Relaxed structures: I41/amd YPO4(110) on Fd-3m Si(111)

3 cells of YPO4(110) on 7 of Si(111), with [1-13] along [2-31]; the film is strained by +4.7% and −2.6% in the plane and −2.1% along its normal. The learned potential PET-MAD placed the film on the substrate, for up to three pairs of terminations. DFT then relaxed up to 6 Å on each side of the interface, with the rest of the substrate held and the rest of the film rigid, and the same atoms of each slab alone.

The interface (7 H, 96 O, 24 P, 112 Si and 24 Y atoms), relaxed in r2SCAN+rVV10:
263
Lattice="-1.9202 9.9774 0 -7.6806 -6.6516 0 0 0 57.6" pbc="T T F"
H -5.749 -3.32 6.525
H -7.669 0.006 6.525
H -3.829 0.006 6.525
H -9.589 3.332 6.525
H -5.749 3.332 6.525
H -1.909 3.332 6.525
H -3.829 6.657 6.525
Si -5.752 -3.322 8.019
Si -7.672 0.004 8.019
Si -3.832 0.004 8.019
Si -9.592 3.33 8.019
Si -5.752 3.33 8.019
Si -1.911 3.33 8.019
Si -3.832 6.655 8.019
Si -7.673 -2.215 8.775
Si -3.833 -2.215 8.775
Si -5.753 1.111 8.775
Si -1.913 1.111 8.775
Si -7.673 4.437 8.775
Si -3.833 4.437 8.775
Si -1.912 7.763 8.775
Si -7.671 -2.214 11.124
Si -3.831 -2.214 11.124
Si -5.751 1.112 11.124
Si -1.911 1.112 11.124
Si -7.671 4.438 11.124
Si -3.831 4.438 11.124
Si -1.911 7.764 11.124
Si -7.671 -4.431 11.903
Si -5.751 -1.106 11.903
Si -1.911 -1.106 11.903
Si -7.671 2.22 11.903
Si -3.831 2.22 11.903
Si -5.751 5.546 11.903
Si -1.91 5.546 11.903
Si -7.681 -4.434 14.25
Si -5.76 -1.109 14.25
Si -1.92 -1.109 14.25
Si -7.681 2.217 14.25
Si -3.84 2.217 14.25
Si -5.76 5.543 14.25
Si -1.92 5.543 14.25
Si -5.76 -3.326 15.034
Si -7.681 0 15.034
Si -3.84 0 15.034
Si 0 0 15.034
Si -5.76 3.326 15.034
Si -1.92 3.326 15.034
Si -3.84 6.652 15.034
Si -5.76 -3.326 17.386
Si -7.681 0 17.386
Si -3.84 0 17.386
Si 0 0 17.386
Si -5.76 3.326 17.386
Si -1.92 3.326 17.386
Si -3.84 6.652 17.386
Si -7.681 -2.217 18.17
Si -3.84 -2.217 18.17
Si -5.76 1.109 18.17
Si -1.92 1.109 18.17
Si -7.681 4.434 18.17
Si -3.84 4.434 18.17
Si -1.92 7.76 18.17
Si -7.681 -2.217 20.521
Si -3.84 -2.217 20.521
Si -5.76 1.109 20.521
Si -1.92 1.109 20.521
Si -7.681 4.434 20.521
Si -3.84 4.434 20.521
Si -1.92 7.76 20.521
Si -7.681 -4.434 21.305
Si -5.76 -1.109 21.305
Si -1.92 -1.109 21.305
Si -7.681 2.217 21.305
Si -3.84 2.217 21.305
Si -5.76 5.543 21.305
Si -1.92 5.543 21.305
Si -7.681 -4.434 23.657
Si -5.76 -1.109 23.657
Si -1.92 -1.109 23.657
Si -7.681 2.217 23.657
Si -3.84 2.217 23.657
Si -5.76 5.543 23.657
Si -1.92 5.543 23.657
Si -5.76 -3.326 24.441
Si -7.681 0 24.441
Si -3.84 0 24.441
Si 0 0 24.441
Si -5.76 3.326 24.441
Si -1.92 3.326 24.441
Si -3.84 6.652 24.441
Si -5.777 -3.324 26.775
Si -7.69 -0.009 26.843
Si -3.84 0.026 26.805
Si -9.592 3.31 26.762
Si -5.759 3.287 26.816
Si -1.921 3.337 26.81
Si -3.842 6.624 26.769
Si -3.839 -2.22 27.468
Si -1.88 1.104 27.529
Si -7.671 4.431 27.523
Si -7.669 -2.233 27.621
Si -3.873 4.419 27.603
Si -1.956 7.759 27.557
Si -5.77 1.085 27.71
Si -3.766 -2.124 29.779
Si -1.761 1.02 29.849
Si -7.769 4.514 29.872
Si -2.116 7.745 29.891
Si -7.737 -2.317 29.985
Si -3.836 4.471 29.98
Si -5.785 1.121 30.194
Si -3.661 2.186 30.532
Si -7.876 2.261 30.534
Si -5.822 5.642 30.528
Si -5.753 -1.224 30.58
Si -1.923 5.561 30.711
Si -7.674 -4.481 30.983
Si -2.029 -1.062 30.95
O -8.503 2.561 32.243
O -3.12 1.96 32.264
O -5.341 -1.542 32.41
O -6.295 6.025 32.393
O -7.814 0.252 32.912
O -3.843 4.245 32.98
P -4.846 -2.751 33.268
Y -7.801 4.463 33.341
Y -3.823 0.03 33.361
P -8.404 1.52 33.434
P -3.224 2.981 33.469
Y -1.978 5.58 33.523
O -5.974 -3.336 34.125
O -3.722 -2.154 34.123
O -1.847 3.316 34.094
O -2.089 7.843 34.089
O -4.061 2.105 34.423
O -7.539 2.372 34.388
O -7.569 -5.466 34.871
O -5.646 0.037 34.927
O -2.128 -0.02 34.867
O -5.979 4.461 34.937
O -7.913 -1.207 35.038
O -3.708 5.71 35.058
P -1.01 0.586 35.738
Y -7.729 -3.317 35.77
P -6.746 -0.563 35.812
Y -5.815 2.25 35.848
P -4.881 5.062 35.821
Y -3.894 7.814 35.779
O -6.228 -1.747 36.65
O -1.515 1.756 36.596
O -2.431 9.394 36.602
O -7.243 0.608 36.681
O -4.385 3.89 36.689
O -5.399 6.247 36.658
O -6.32 -4.35 37.306
O -3.386 -1.128 37.306
O -4.392 1.212 37.332
O -7.236 3.286 37.331
O -1.476 4.393 37.321
O -2.469 6.76 37.324
Y -4.853 -2.739 38.179
P -3.892 0.032 38.178
Y -8.693 1.695 38.179
Y -2.933 2.804 38.179
P -7.733 4.467 38.178
P -1.972 5.575 38.178
O -5.016 -0.575 39.032
O -8.529 -0.469 39.031
O -2.769 0.64 39.031
O -8.856 3.86 39.032
O -3.095 4.968 39.032
O -6.609 5.075 39.031
O -6.609 -2.688 39.702
O -6.937 1.642 39.7
O -1.176 2.751 39.7
O -4.688 2.855 39.702
O -5.016 7.185 39.7
O -2.768 8.398 39.702
P -7.734 -3.293 40.553
Y -6.772 -0.523 40.553
Y -1.011 0.586 40.553
P -5.814 2.25 40.553
Y -4.852 5.02 40.553
P -3.894 7.793 40.553
O -7.232 -4.465 41.409
O -8.239 -2.119 41.405
O -2.478 -1.01 41.405
O -5.311 1.077 41.409
O -6.318 3.424 41.405
O -3.391 6.621 41.409
O -5.357 -1.567 42.073
O -8.188 0.522 42.074
O -2.428 1.631 42.074
O -9.198 2.868 42.073
O -3.437 3.976 42.073
O -6.268 6.065 42.074
P -4.853 -2.739 42.926
Y -3.893 0.032 42.927
P -8.693 1.695 42.926
P -2.932 2.804 42.926
Y -7.733 4.467 42.927
Y -1.973 5.575 42.927
O -5.976 -3.346 43.78
O -3.729 -2.131 43.779
O -4.056 2.197 43.78
O -7.569 2.303 43.779
O -1.809 3.412 43.779
O -2.135 7.74 43.78
O -7.897 -1.13 44.448
O -2.136 -0.021 44.448
O -5.976 4.413 44.448
O -7.569 -5.459 44.45
O -5.648 0.084 44.45
O -3.728 5.627 44.45
Y -7.732 -3.294 45.301
P -6.774 -0.522 45.302
P -1.014 0.587 45.302
Y -5.812 2.249 45.301
P -4.854 5.021 45.302
Y -3.892 7.792 45.301
O -6.279 -1.693 46.167
O -7.27 0.65 46.164
O -1.51 1.759 46.164
O -4.359 3.85 46.167
O -5.35 6.193 46.164
O -2.439 9.393 46.167
O -6.303 -4.333 46.811
O -3.405 -1.143 46.81
O -4.382 1.21 46.811
O -7.246 3.291 46.81
O -1.485 4.399 46.81
O -2.462 6.753 46.811
Y -4.853 -2.739 47.704
P -3.894 0.033 47.663
Y -8.693 1.696 47.704
Y -2.933 2.804 47.704
P -7.734 4.468 47.663
P -1.974 5.576 47.663
O -5.031 -0.558 48.514
O -8.517 -0.485 48.513
O -2.757 0.624 48.513
O -8.871 3.876 48.514
O -3.11 4.985 48.514
O -6.597 5.058 48.513
O -6.546 -2.776 49.289
O -3.16 -2.703 49.289
O -7 1.731 49.289
O -4.626 2.767 49.289
O -1.239 2.84 49.289
O -2.706 8.31 49.289
Y -6.776 -0.524 49.945
Y -1.016 0.585 49.945
Y -4.856 5.02 49.945
P -7.733 -3.295 50.192
P -5.812 2.248 50.192
P -3.892 7.791 50.192
O -7.4 -4.549 50.995
O -8.062 -2.042 50.999
O -2.302 -0.933 50.999
O -5.48 0.994 50.995
O -6.142 3.501 50.999
O -3.56 6.537 50.995

The strained slab of I41/amd YPO4(110) alone (96 O, 24 P and 24 Y atoms), relaxed in r2SCAN+rVV10:
144
Lattice="-1.9202 9.9774 0 -7.6806 -6.6516 0 0 0 32" pbc="T T F"
O -5.18 -1.494 6.756
O -8.352 0.439 6.757
O -2.591 1.547 6.757
O -9.021 2.941 6.756
O -3.26 4.05 6.756
O -6.431 5.982 6.757
P -4.846 -2.745 7.564
P -8.687 1.69 7.564
P -2.926 2.799 7.563
Y -3.886 0.027 7.779
Y -7.727 4.462 7.779
Y -1.966 5.57 7.779
O -6.034 -3.267 8.461
O -3.659 -2.221 8.461
O -7.499 2.213 8.461
O -4.114 2.276 8.461
O -1.739 3.322 8.461
O -2.194 7.819 8.461
O -7.551 -5.475 9.224
O -7.903 -1.122 9.225
O -2.143 -0.013 9.225
O -5.631 0.068 9.224
O -5.983 4.421 9.225
O -3.711 5.611 9.224
Y -7.726 -3.298 10.042
Y -5.806 2.245 10.042
Y -3.886 7.788 10.042
P -6.767 -0.527 10.077
P -1.006 0.582 10.077
P -4.847 5.016 10.077
O -6.275 -1.704 10.929
O -7.259 0.651 10.929
O -1.498 1.759 10.929
O -4.354 3.839 10.929
O -5.339 6.194 10.929
O -2.434 9.382 10.929
O -6.303 -4.342 11.576
O -3.389 -1.146 11.576
O -4.383 1.201 11.576
O -7.23 3.288 11.576
O -1.469 4.397 11.576
O -2.463 6.744 11.576
Y -4.846 -2.744 12.439
P -3.886 0.028 12.438
Y -8.687 1.691 12.439
Y -2.926 2.799 12.439
P -7.726 4.462 12.438
P -1.966 5.571 12.438
O -5.009 -0.579 13.292
O -8.523 -0.473 13.292
O -2.762 0.636 13.292
O -8.849 3.855 13.292
O -3.089 4.964 13.292
O -6.603 5.07 13.292
O -6.602 -2.693 13.963
O -6.93 1.637 13.96
O -1.169 2.746 13.96
O -4.682 2.85 13.963
O -5.01 7.18 13.96
O -2.762 8.393 13.963
P -7.728 -3.298 14.814
Y -6.765 -0.527 14.813
Y -1.005 0.581 14.813
P -5.807 2.245 14.814
Y -4.845 5.016 14.813
P -3.887 7.788 14.814
O -7.225 -4.47 15.67
O -8.232 -2.124 15.665
O -2.471 -1.015 15.665
O -5.305 1.073 15.67
O -6.312 3.419 15.665
O -3.385 6.616 15.67
O -5.351 -1.571 16.333
O -8.182 0.518 16.334
O -2.421 1.626 16.334
O -9.191 2.863 16.333
O -3.431 3.972 16.333
O -6.262 6.061 16.334
P -4.846 -2.744 17.187
Y -3.886 0.028 17.188
P -8.686 1.691 17.187
P -2.926 2.799 17.187
Y -7.727 4.462 17.188
Y -1.966 5.571 17.188
O -5.969 -3.351 18.041
O -3.723 -2.136 18.04
O -4.049 2.192 18.041
O -7.563 2.298 18.04
O -1.802 3.407 18.04
O -2.129 7.735 18.041
O -7.562 -5.464 18.711
O -7.89 -1.134 18.709
O -2.13 -0.025 18.709
O -5.642 0.079 18.711
O -5.97 4.409 18.709
O -3.722 5.622 18.711
Y -7.725 -3.299 19.562
P -6.768 -0.526 19.562
P -1.007 0.582 19.562
Y -5.805 2.244 19.562
P -4.847 5.017 19.562
Y -3.885 7.787 19.562
O -6.272 -1.697 20.427
O -7.264 0.646 20.424
O -1.503 1.754 20.424
O -4.352 3.846 20.427
O -5.344 6.189 20.424
O -2.432 9.389 20.427
O -6.296 -4.337 21.072
O -3.399 -1.148 21.071
O -4.376 1.206 21.072
O -7.239 3.286 21.071
O -1.479 4.395 21.071
O -2.456 6.749 21.072
P -3.887 0.029 21.923
P -7.728 4.463 21.923
P -1.967 5.572 21.923
Y -4.846 -2.743 21.964
Y -8.687 1.691 21.964
Y -2.926 2.8 21.964
O -5.024 -0.563 22.774
O -8.511 -0.489 22.774
O -2.75 0.619 22.774
O -8.864 3.871 22.774
O -3.104 4.98 22.774
O -6.59 5.053 22.774
O -6.54 -2.78 23.55
O -3.153 -2.708 23.55
O -6.993 1.726 23.55
O -4.619 2.763 23.55
O -1.233 2.835 23.55
O -2.699 8.306 23.55
Y -6.769 -0.528 24.205
Y -1.009 0.58 24.205
Y -4.849 5.015 24.205
P -7.726 -3.299 24.453
P -5.806 2.244 24.453
P -3.886 7.787 24.453
O -7.393 -4.553 25.256
O -8.056 -2.047 25.259
O -2.295 -0.938 25.259
O -5.473 0.99 25.256
O -6.135 3.496 25.259
O -3.553 6.533 25.256
